Relaxed surfaces of CdCuP (F-43m)

Miller indices refer to the conventional cell with roughly a = 5.9 Å. A slab's termination, or an adsorbate's site, needn't be the most stable one. Unless it was free, the lattice is the bulk crystal's, which may come from another functional.

A (311) slab (18 Cd, 18 Cu and 18 P atoms), relaxed in r2SCAN with the first 24 atoms held:
54
Lattice="7.2297 0 0 2.4099 7.9927 0 0 0 30.3984" pbc="T T F"
Cd 1.205 1.817 12.085
Cd 2.41 5.813 12.085
Cu 6.025 2.543 12.529
Cu 7.23 6.539 12.529
P 3.615 3.27 12.974
P 4.82 7.266 12.974
Cd 4.82 0.727 13.864
Cd 6.025 4.723 13.864
Cu 2.41 1.453 14.309
Cu 3.615 5.45 14.309
P 7.23 2.18 14.754
P 8.435 6.176 14.754
Cd 2.41 3.633 15.644
Cd 3.615 7.629 15.644
Cu 6.025 0.363 16.089
Cu 7.23 4.36 16.089
P 3.615 1.09 16.534
P 4.82 5.086 16.534
Cd 6.025 2.543 17.424
Cd 7.23 6.539 17.424
Cu 3.615 3.27 17.869
Cu 4.82 7.266 17.869
P 0 0 18.314
P 1.205 3.996 18.314
P 5.908 6.764 7.734
P 5.088 2.755 7.849
Cu 3.658 0.986 8.216
Cu 4.585 4.972 8.235
Cd 8.312 7.52 8.286
Cu 7.056 2.008 8.522
Cd 7.172 4.671 8.678
P 2.776 5.721 9.319
P 1.821 1.636 9.408
Cu 1.818 3.804 10.234
Cu 2.846 7.917 10.174
Cd 4.492 2.809 10.372
Cd 5.569 7.139 10.373
P 5.767 0.413 11.352
P 7.135 4.393 11.421
Cd 3.216 5.549 19.086
Cd 1.995 1.649 19.35
P 5.938 6.75 19.929
P 4.699 2.951 20.019
Cu 6.674 1.54 20.066
Cu 8.402 6.921 20.082
Cu 4.319 0.78 20.333
Cd 6.943 4.384 20.513
Cu 3.72 4.401 21.448
Cd 4.269 7.196 21.889
P 0.79 1.602 22.017
P 2.008 5.796 22.023
Cu 1.5 3.658 22.33
Cd 5.793 0.294 22.709
Cd 3.489 1.837 22.753

A (311) slab (9 Cd, 9 Cu and 9 P atoms), relaxed in r2SCAN with the first 12 atoms held:
27
Lattice="4.1741 0 0 -2.087 6.9219 0 0 0 29.9534" pbc="T T F"
Cd 2.087 0.629 12.085
Cu 0 5.034 12.529
P 0 2.517 12.974
Cd 2.087 4.405 13.864
Cu 2.087 1.888 14.309
P 0 6.293 14.754
Cd 0 1.259 15.644
Cu 2.087 5.663 16.089
P 2.087 3.146 16.534
Cd 0 5.034 17.424
Cu 0 2.517 17.869
P 0 0 18.314
P 0 4.046 7.68
Cu 2.087 2.941 7.914
Cu 0 6.28 7.996
Cd 2.087 5.191 9.051
P 2.088 1.162 9.27
Cu 0 0.628 10.175
Cd 0 3.264 10.31
P 2.088 5.642 11.529
Cd 2.087 0.182 19.755
P -0.001 3.305 20.031
Cu 2.086 3.679 20.753
Cu 0 5.006 21.457
Cd 0 1.547 21.867
P 2.087 0.136 22.476
Cd 2.087 5.292 22.929

A (210) slab (20 Cd, 20 Cu and 20 P atoms), relaxed in r2SCAN with the first 22 atoms held:
60
Lattice="7.2297 0 0 -2.4099 10.7774 0 0 0 27.5795" pbc="T T F"
Cd 4.82 1.078 11.81
P 6.025 3.772 11.81
Cd 0 6.466 11.81
P 1.205 9.161 11.81
Cu 3.615 3.233 12.47
Cu -1.205 8.622 12.47
P 0 0 13.13
Cd 1.205 2.694 13.13
P 2.41 5.389 13.13
Cd 3.615 8.083 13.13
Cu 0 4.85 13.79
Cu 2.41 10.238 13.79
P 3.615 1.617 14.45
Cd 4.82 4.311 14.45
P -1.205 7.005 14.45
Cd 0 9.7 14.45
Cu 1.205 1.078 15.11
Cu 3.615 6.466 15.11
Cd 6.025 0.539 15.77
P 0 3.233 15.77
Cd 1.205 5.928 15.77
P 2.41 8.622 15.77
Cd 0.753 2.912 7.804
P 4.889 4.694 7.935
Cd 3.204 1.372 8.039
P -0.339 9.796 8.079
Cd 1.283 7.889 8.276
Cd -1.547 7.064 8.362
Cu 5.518 2.668 8.466
Cu 2.944 3.906 8.867
Cu 4.769 9.571 9.019
P 5.817 0.609 9.225
P 1.471 5.681 9.361
Cu -0.62 4.697 9.673
Cu 1.553 10.119 9.744
Cu -0.108 2.141 10.579
P 2.299 2.428 10.639
P 4.7 7.909 10.642
Cd 4.086 5.323 10.747
Cu 2.361 7.396 10.812
Cd -0.879 10.721 10.777
Cu 5.202 2.958 16.826
Cd 4.915 8.093 16.793
Cd 2.577 2.485 16.908
Cu 0.402 8.36 16.882
P -0.944 10.334 16.914
P 3.607 4.913 16.973
Cu 2.894 9.617 17.828
Cu 0.755 4.122 17.92
P 4.847 1.095 18.263
P 0.259 6.614 18.491
Cu 2.683 0.604 18.661
Cd 5.558 4.843 18.732
Cu 6.545 2.326 18.933
Cd 2.796 6.28 19.048
Cu -1.603 7.534 19.403
Cd -2.144 10.708 19.444
P 1.45 2.461 19.51
Cd 0.887 9.07 19.709
P 3.68 8.576 19.82

A (110) slab (7 Cd, 7 Cu and 7 P atoms), relaxed in r2SCAN with the first 9 atoms held:
21
Lattice="4.1741 0 0 0 5.903 0 0 0 26.9022" pbc="T T F"
Cd 0 0 11.364
Cu 2.087 1.476 11.364
P 0 2.952 11.364
P 2.087 0 13.451
Cd 2.087 2.952 13.451
Cu 0 4.427 13.451
Cd 0 0 15.538
Cu 2.087 1.476 15.538
P 0 2.952 15.538
P 0 3.833 6.558
Cu 2.087 4.338 7.189
Cd 0 1.676 7.733
Cu 0 5.128 8.505
P 2.087 0.362 9.226
Cd 2.087 3.525 9.683
Cd 2.087 3.525 17.219
P 2.087 0.362 17.676
Cu 0 5.128 18.397
Cd 0 1.676 19.169
Cu 2.087 4.338 19.713
P 0 3.833 20.344

A (211) slab (20 Cd, 20 Cu and 20 P atoms), relaxed in r2SCAN with the first 18 atoms held:
60
Lattice="8.3481 0 0 0 10.2243 0 0 0 26.4294" pbc="T T F"
Cu 0 0.852 12.01
Cu 4.174 0.852 12.01
Cd 0 3.408 12.01
Cd 4.174 3.408 12.01
P 0 8.52 12.01
P 4.174 8.52 12.01
Cd 2.087 0 13.215
Cd 6.261 0 13.215
P 2.087 5.112 13.215
P 6.261 5.112 13.215
Cu 2.087 7.668 13.215
Cu 6.261 7.668 13.215
P 0 1.704 14.42
P 4.174 1.704 14.42
Cu 0 4.26 14.42
Cu 4.174 4.26 14.42
Cd 0 6.816 14.42
Cd 4.174 6.816 14.42
P 4.174 0.939 7.253
Cu 2.821 9.391 7.646
Cu 5.527 9.391 7.646
Cd 0 5.837 7.651
Cd 0 9.452 7.799
P 1.875 7.485 8.292
P 6.473 7.485 8.292
Cd 1.55 1.508 8.436
Cd 6.799 1.508 8.436
Cu 4.174 2.822 8.446
Cu 4.174 7.05 8.516
P 0 3.778 9.035
P 4.174 4.811 9.509
Cd 4.174 9.931 9.792
Cu 0 7.754 9.904
Cu 2.136 3.733 9.988
Cu 6.212 3.733 9.988
Cd 2.337 6.551 10.806
Cd 6.011 6.551 10.806
P 2.098 1.592 11.03
P 6.25 1.592 11.03
Cd 2.096 3.017 15.443
Cd 6.253 3.017 15.443
P 2.025 8.499 15.486
P 6.323 8.499 15.486
Cu 1.344 0.434 15.955
Cu 7.004 0.434 15.955
Cd 4.174 10.112 16.243
Cu 0 8.157 16.701
P 4.174 5.227 16.767
Cu 4.174 7.546 16.952
Cu 2.874 3.746 17.804
Cu 5.474 3.746 17.804
Cd 0 3.898 17.843
P 2.002 1.73 17.981
P 6.346 1.73 17.981
Cd 0 0.191 18.38
Cu 4.174 1.286 18.44
P 0 6.48 18.388
Cd 2.091 7.748 18.667
Cd 6.257 7.748 18.667
P 4.174 9.141 18.819
